Relaxed crystal structures

LaNiGa2 (Cmcm), relaxed in r2SCAN+rVV10:
{"group": "Cmcm", "cell": {"a": 4.281, "b": 17.285, "c": 4.218}, "sites": [["La", "4c", 0, 0.1101, 0.25], ["Ni", "4c", 0, 0.3214, 0.25], ["Ga", "4c", 0, 0.4594, 0.25], ["Ga", "4c", 0, 0.7503, 0.25]]}

LaCuGa (Pnma), relaxed in r2SCAN+rVV10:
{"group": "Pnma", "cell": {"a": 7.621, "b": 4.601, "c": 6.993}, "sites": [["La", "4c", 0.0238, 0.25, 0.6875], ["Cu", "4c", 0.3316, 0.25, 0.4188], ["Ga", "4c", 0.1808, 0.25, 0.0994]]}

LaCuGa2 (Cmcm), relaxed in r2SCAN+rVV10:
{"group": "Cmcm", "cell": {"a": 4.311, "b": 17.482, "c": 4.26}, "sites": [["La", "4c", 0, 0.1095, 0.25], ["Cu", "4c", 0, 0.3236, 0.25], ["Ga", "4c", 0, 0.4623, 0.25], ["Ga", "4c", 0, 0.7506, 0.25]]}

LaCu2Ga (Pmma), no spin, relaxed in r2SCAN+rVV10:
{"group": "Pmma", "cell": {"a": 5.2, "b": 4.086, "c": 6.991}, "sites": [["La", "2f", 0.25, 0.5, 0.6792], ["Cu", "2a", 0, 0, 0], ["Cu", "2f", 0.25, 0.5, 0.1036], ["Ga", "2e", 0.25, 0, 0.3081]]}

La2CuGa3 (P6/mmm), relaxed in r2SCAN+rVV10:
{"group": "P6/mmm", "cell": {"a": 8.665, "c": 4.235}, "sites": [["La", "1a", 0, 0, 0], ["La", "3f", 0.5, 0, 0], ["Cu", "2d", "1/3", "2/3", 0.5], ["Ga", "6m", 0.1682, 0.3364, 0.5]]}

LaAuGa2 (Cmcm), relaxed in r2SCAN+rVV10:
{"group": "Cmcm", "cell": {"a": 4.415, "b": 18.1, "c": 4.358}, "sites": [["La", "4c", 0, 0.1074, 0.25], ["Au", "4c", 0, 0.3274, 0.25], ["Ga", "4c", 0, 0.467, 0.25], ["Ga", "4c", 0, 0.751, 0.25]]}

LaAgGa2 (Cmcm), no spin, relaxed in r2SCAN+rVV10:
{"group": "Cmcm", "cell": {"a": 4.428, "b": 18.275, "c": 4.356}, "sites": [["La", "4c", 0, 0.1055, 0.25], ["Ag", "4c", 0, 0.328, 0.25], ["Ga", "4c", 0, 0.4674, 0.25], ["Ga", "4c", 0, 0.7512, 0.25]]}

La2CuAuGa4 (Amm2), relaxed in r2SCAN+rVV10:
{"group": "Amm2", "cell": {"a": 4.3, "b": 4.355, "c": 17.872}, "sites": [["La", "2a", 0, 0, 0.114], ["La", "2b", 0.5, 0, 0.8975], ["Au", "2a", 0, 0, 0.331], ["Cu", "2b", 0.5, 0, 0.679], ["Ga", "2a", 0, 0, 0.4729], ["Ga", "2b", 0.5, 0, 0.5434], ["Ga", "2a", 0, 0, 0.7491], ["Ga", "2b", 0.5, 0, 0.2474]]}

LaAuGa2 (Cmcm), no spin, relaxed in r2SCAN+rVV10:
{"group": "Cmcm", "cell": {"a": 4.708, "b": 10.526, "c": 6.663}, "sites": [["La", "4c", 0, 0.4008, 0.25], ["Au", "4c", 0, 0.7002, 0.25], ["Ga", "8f", 0, 0.1187, 0.0551]]}

LaCuGa2 (Cmcm), no spin, relaxed in r2SCAN+rVV10:
{"group": "Cmcm", "cell": {"a": 4.575, "b": 10.294, "c": 6.567}, "sites": [["La", "4c", 0, 0.4024, 0.25], ["Cu", "4c", 0, 0.703, 0.25], ["Ga", "8f", 0, 0.1237, 0.0565]]}

LaAuGa2 (Cmcm), relaxed in r2SCAN+rVV10:
{"group": "Cmcm", "cell": {"a": 4.467, "b": 17.835, "c": 4.358}, "sites": [["La", "4c", 0, 0.1063, 0.25], ["Ga", "4c", 0, 0.3284, 0.25], ["Ga", "4c", 0, 0.4672, 0.25], ["Au", "4c", 0, 0.7503, 0.25]]}

La2CuAuGa4 (Amm2), relaxed in r2SCAN:
{"group": "Amm2", "cell": {"a": 4.314, "b": 4.376, "c": 17.959}, "sites": [["La", "2a", 0, 0, 0.114], ["La", "2b", 0.5, 0, 0.8977], ["Au", "2a", 0, 0, 0.3311], ["Cu", "2b", 0.5, 0, 0.6788], ["Ga", "2a", 0, 0, 0.4728], ["Ga", "2b", 0.5, 0, 0.5434], ["Ga", "2a", 0, 0, 0.7492], ["Ga", "2b", 0.5, 0, 0.2473]]}
